Relaxed surfaces of SnZrS (P4/nmm)

Miller indices refer to the conventional cell with roughly a = 3.9 Å, c = 7.9 Å. A slab's termination, or an adsorbate's site, needn't be the most stable one. Unless it was free, the lattice is the bulk crystal's, which may come from another functional.

A (100) slab (16 S, 16 Sn and 16 Zr atoms), relaxed in r2SCAN+rVV10:
48
Lattice="3.8819 0 0 0 16.3278 0 0 0 30.5276" pbc="T T F"
Sn 2.911 15.749 6.982
S 0.97 11.358 7.843
Zr 0.97 13.763 8.413
Sn 0.97 8.278 8.729
Sn 0.97 0.544 8.92
S 2.911 5.038 9.604
Zr 2.911 10.738 9.604
S 2.911 13.337 9.99
Zr 2.911 2.647 10.14
Sn 2.911 8.08 10.917
Sn 2.911 16.263 11.264
Zr 0.97 5.685 11.355
S 0.97 11.258 11.523
Zr 0.97 13.918 11.745
S 0.97 3.057 11.758
Sn 0.97 8.14 13.056
Zr 2.911 10.517 13.244
S 2.911 5.056 13.347
Sn 0.97 0.03 13.374
Zr 2.911 2.37 13.541
S 2.911 13.208 13.523
Zr 0.97 5.771 15.142
Sn 2.911 8.125 15.099
S 0.97 11.243 15.188
S 0.97 3.079 15.34
Zr 0.97 13.935 15.386
Sn 2.911 16.289 15.428
S 2.911 5.044 17.005
Zr 2.911 10.534 16.986
Sn 0.97 8.194 17.153
S 2.911 13.22 17.18
Zr 2.911 2.353 17.284
Sn 0.97 16.304 17.471
Zr 0.97 5.754 18.783
S 0.97 11.221 18.77
S 0.97 3.094 19.005
Zr 0.97 13.849 19.172
Sn 2.911 8.099 19.264
Sn 2.911 16.244 19.611
Zr 2.911 10.811 20.387
S 2.911 5.173 20.538
Zr 2.911 2.574 20.923
S 2.911 13.202 20.924
Sn 0.97 8.708 21.608
Sn 0.97 0.114 21.799
Zr 0.97 5.599 22.115
S 0.97 3.195 22.685
Sn 2.911 7.585 23.545

A (100) slab (8 S, 8 Sn and 8 Zr atoms), relaxed in r2SCAN+rVV10:
24
Lattice="3.8819 0 0 0 8.1639 0 0 0 28.5867" pbc="T T F"
Sn 2.911 7.549 6.917
S 0.97 3.025 7.746
Zr 0.97 5.422 8.257
Sn 0.97 0.088 9.042
Zr 2.911 2.404 9.505
S 2.911 5.012 9.869
Sn 2.911 8.12 11.228
S 0.97 3.048 11.501
Zr 0.97 5.743 11.569
Sn 0.97 0.027 13.269
Zr 2.911 2.364 13.318
S 2.911 5.056 13.412
S 0.97 3.108 15.175
Zr 0.97 5.8 15.269
Sn 2.911 8.137 15.317
Zr 2.911 2.42 17.017
S 2.911 5.116 17.085
Sn 0.97 0.044 17.359
S 0.97 3.152 18.718
Zr 0.97 5.76 19.082
Sn 2.911 8.076 19.545
Zr 2.911 2.742 20.33
S 2.911 5.139 20.841
Sn 0.97 0.614 21.669

A (101) slab (8 S, 8 Sn and 8 Zr atoms), relaxed in r2SCAN+rVV10:
24
Lattice="3.8819 0 0 0 9.0398 0 0 0 28.1092" pbc="T T F"
Sn 2.911 7.204 7.323
S 2.911 1.171 7.76
Sn 0.97 5.754 9.017
Zr 2.911 3.284 9.091
Zr 0.97 8.911 9.153
S 0.97 2.226 10.421
S 2.911 8.755 11.1
Sn 2.911 5.345 11.224
Zr 2.911 2.191 12.306
Zr 0.97 7.396 12.422
Sn 0.97 4.438 13.101
S 0.97 0.778 13.662
S 2.911 7.3 14.448
Sn 2.911 3.639 15.008
Zr 2.911 0.682 15.688
Zr 0.97 5.887 15.803
Sn 0.97 2.733 16.885
S 0.97 8.362 17.009
S 2.911 5.851 17.688
Zr 0.97 4.794 19.018
Zr 2.911 8.207 18.956
Sn 2.911 2.324 19.092
S 0.97 6.906 20.349
Sn 0.97 0.874 20.786

A (201) slab (12 S, 12 Sn and 12 Zr atoms), relaxed in r2SCAN+rVV10:
36
Lattice="3.8819 0 0 0 16.7829 0 0 0 26.7818" pbc="T T F"
S 2.911 2 7.801
Sn 0.97 6.675 7.986
Sn 2.911 15.448 8.114
Zr 2.911 4.277 8.791
Zr 0.97 1.041 9.39
S 2.911 10.23 9.546
Sn 2.911 6.909 10.203
Sn 0.97 14.932 10.188
S 0.97 3.569 10.277
Zr 2.911 12.556 10.448
Zr 0.97 9.16 11.06
S 2.911 1.298 11.353
S 0.97 11.695 11.941
Zr 2.911 3.953 12.109
Sn 0.97 6.343 12.351
Sn 2.911 14.772 12.39
Zr 0.97 0.257 12.915
S 2.911 9.419 13.071
S 0.97 2.874 13.711
Zr 2.911 12.037 13.867
Sn 2.911 5.95 14.431
Sn 0.97 14.304 14.392
Zr 0.97 8.341 14.673
S 2.911 0.598 14.841
S 0.97 10.996 15.429
Zr 2.911 3.134 15.722
Zr 0.97 16.52 16.334
S 2.911 8.725 16.505
Sn 0.97 5.385 16.579
Sn 2.911 14.144 16.594
S 0.97 2.063 17.236
Zr 2.911 11.253 17.392
Zr 0.97 8.016 17.99
Sn 0.97 13.629 18.668
Sn 2.911 5.618 18.796
S 0.97 10.293 18.981

A (211) slab (14 S, 14 Sn and 14 Zr atoms), relaxed in r2SCAN+rVV10:
42
Lattice="8.6802 0 0 -3.4721 8.3464 0 0 0 26.7415" pbc="T T F"
Sn 2.74 8.033 7.384
Sn 0.089 0.962 8.237
S 4.933 3.749 8.267
Zr 4.979 6.209 8.345
S -1.176 5.984 8.648
Sn 2.871 0.862 9.198
Zr -1.345 3.465 9.387
Zr 1.145 6.634 9.598
S 1.298 4.077 9.914
Sn 5.608 1.014 10.069
S 3.893 6.192 10.51
Zr 3.869 3.516 10.734
Zr -2.165 7.021 11.048
Sn -0.474 1.152 11.147
S 6.528 4.405 11.597
Sn 2.169 1.362 11.984
S 0.41 6.535 12.038
Zr 0.469 3.861 12.456
Zr 3.039 7.396 12.635
Sn 4.78 1.525 12.877
S 3.031 4.733 13.137
S 5.649 6.863 13.605
Sn 7.372 1.725 13.864
Zr 5.641 4.2 14.107
Zr -0.469 7.735 14.285
S -0.41 5.061 14.703
Sn 1.303 1.888 14.758
S 2.152 7.191 15.145
Sn 3.946 2.098 15.594
Zr 2.165 4.575 15.693
Zr 4.811 8.08 16.008
S 4.788 5.405 16.231
Sn 6.545 2.236 16.673
S -1.298 7.519 16.827
Zr -1.145 4.963 17.143
Zr 1.345 8.131 17.354
Sn 0.601 2.388 17.544
S 1.176 5.612 18.093
Zr 3.701 5.388 18.397
Sn 3.383 2.287 18.504
S 3.748 7.847 18.475
Sn 5.94 3.563 19.358
